Relaxed structures: Fm-3m Ca(111) on R-3m MgCN2(01-12)

5 cells of Ca(111) on 4 of MgCN2(01-12), with [1-21] along [2-1-10]; the film is strained by +3.1% and −4.7% in the plane and +0.2% along its normal. The learned potential PET-MAD placed the film on the substrate, for up to three pairs of terminations. DFT then relaxed up to 6 Å on each side of the interface, with the rest of the substrate held and the rest of the film rigid, and the same atoms of each slab alone.

The interface (C28Ca20Mg28N56), relaxed in r2SCAN+rVV10:
132
Lattice="-6.4857 0 0 -3.2429 -10.1284 0 0 0 43.2" pbc="T T F"
N -8.109 -7.65 7.35
N -4.866 -7.65 7.35
N -4.866 -2.586 7.35
N -1.623 -2.586 7.35
C -8.107 -8.814 7.676
C -4.864 -8.814 7.676
C -4.864 -3.75 7.676
C -1.621 -3.75 7.676
Mg -6.487 -6.347 7.79
Mg -3.244 -6.347 7.79
Mg -6.487 -1.283 7.79
Mg -3.244 -1.283 7.79
N -8.108 -9.995 8.044
N -4.865 -9.995 8.044
N -4.865 -4.931 8.044
N -1.622 -4.931 8.044
N -6.487 -6.572 9.922
N -3.244 -6.572 9.922
N -6.487 -1.508 9.922
N -3.244 -1.508 9.922
C -6.487 -7.718 10.336
C -3.244 -7.718 10.336
Mg -8.108 -5.183 10.285
Mg -4.866 -5.183 10.285
C -6.487 -2.654 10.336
C -3.244 -2.654 10.336
Mg -4.866 -0.119 10.285
Mg -1.623 -0.119 10.285
N -6.486 -8.866 10.748
N -3.243 -8.866 10.748
N -6.486 -3.801 10.748
N -3.243 -3.801 10.748
N -8.107 -5.547 12.467
N -4.864 -5.547 12.467
N -4.864 -0.482 12.467
N -1.621 -0.482 12.467
Mg -6.486 -9.217 12.92
Mg -3.243 -9.217 12.92
C -8.107 -6.685 12.92
C -4.864 -6.685 12.92
Mg -6.486 -4.153 12.92
Mg -3.243 -4.153 12.92
C -4.864 -1.621 12.92
C -1.621 -1.621 12.92
N -8.107 -7.824 13.373
N -4.864 -7.824 13.373
N -4.864 -2.76 13.373
N -1.621 -2.76 13.373
N -6.486 -9.572 15.077
N -3.243 -9.572 15.077
N -6.486 -4.508 15.077
N -3.243 -4.508 15.077
Mg -8.107 -8.179 15.53
Mg -4.864 -8.179 15.53
C -6.486 -5.647 15.53
C -3.243 -5.647 15.53
Mg -4.864 -3.115 15.53
Mg -1.621 -3.115 15.53
C -6.486 -0.583 15.53
C -3.243 -0.583 15.53
N -6.486 -6.786 15.983
N -3.243 -6.786 15.983
N -6.486 -1.721 15.983
N -3.243 -1.721 15.983
N -8.107 -8.534 17.686
N -4.864 -8.534 17.686
N -4.864 -3.47 17.686
N -1.621 -3.47 17.686
C -8.107 -9.673 18.139
C -4.864 -9.673 18.139
Mg -6.486 -7.141 18.139
Mg -3.243 -7.141 18.139
C -4.864 -4.609 18.139
C -1.621 -4.609 18.139
Mg -6.486 -2.077 18.139
Mg -3.243 -2.077 18.139
N -8.107 -5.747 18.592
N -4.864 -5.747 18.592
N -4.864 -0.683 18.592
N -1.621 -0.683 18.592
N -6.481 -7.495 20.311
N -3.246 -7.49 20.309
N -6.486 -2.427 20.304
N -3.241 -2.428 20.306
C -3.256 -8.63 20.749
C -6.485 -3.566 20.747
Mg -4.861 -1.015 20.734
C -6.47 -8.633 20.758
Mg -8.106 -6.101 20.754
Mg -4.863 -6.098 20.76
C -3.241 -3.566 20.752
Mg -1.622 -1.052 20.775
N -6.463 -9.771 21.206
N -3.262 -9.771 21.19
N -6.486 -4.705 21.192
N -3.239 -4.703 21.2
N -8.104 -6.423 22.92
N -4.867 -1.318 22.877
N -4.863 -6.431 22.989
N -1.611 -1.434 23.019
Mg -3.235 -10.091 23.336
C -4.859 -7.612 23.349
Mg -6.467 -5.028 23.334
C -4.868 -2.484 23.254
Mg -6.488 -10.105 23.375
C -8.107 -7.567 23.358
Mg -3.257 -5.025 23.352
C -1.609 -2.579 23.469
N -4.867 -3.62 23.702
N -8.112 -8.707 23.808
N -4.855 -8.747 23.792
N -1.611 -3.711 23.946
Ca -4.828 -2.797 26.116
Ca -8.082 -8.808 26.266
Ca -4.844 -6.885 26.255
Ca -1.597 -4.63 26.369
Ca -1.583 -0.691 26.634
Ca -4.119 -4.743 29.411
Ca -4.16 -0.739 29.438
Ca -7.346 -6.804 29.475
Ca -4.11 -8.764 29.583
Ca -7.348 -2.768 29.597
Ca -6.506 -8.849 32.703
Ca -3.263 -6.823 32.703
Ca -6.506 -4.797 32.703
Ca -3.263 -2.772 32.703
Ca -6.506 -0.746 32.703
Ca -8.996 -8.849 35.826
Ca -5.753 -6.823 35.826
Ca -2.51 -4.797 35.826
Ca -5.753 -2.772 35.826
Ca -2.51 -0.746 35.826

The strained slab of Fm-3m Ca(111) alone (Ca20), relaxed in r2SCAN+rVV10:
20
Lattice="-6.4857 0 0 -3.2429 -10.1284 0 0 0 23.04" pbc="T T F"
Ca -8.005 -8.692 6.803
Ca -4.763 -6.666 6.803
Ca -1.52 -4.64 6.803
Ca -4.763 -2.615 6.803
Ca -1.52 -0.589 6.803
Ca -4.004 -8.691 9.926
Ca -7.247 -6.666 9.926
Ca -4.004 -4.64 9.926
Ca -7.247 -2.614 9.926
Ca -4.004 -0.589 9.926
Ca -6.424 -8.698 13.114
Ca -3.181 -6.672 13.114
Ca -6.424 -4.646 13.114
Ca -3.181 -2.621 13.114
Ca -6.424 -0.595 13.114
Ca -8.914 -8.698 16.237
Ca -5.671 -6.672 16.237
Ca -2.428 -4.646 16.237
Ca -5.671 -2.621 16.237
Ca -2.428 -0.595 16.237
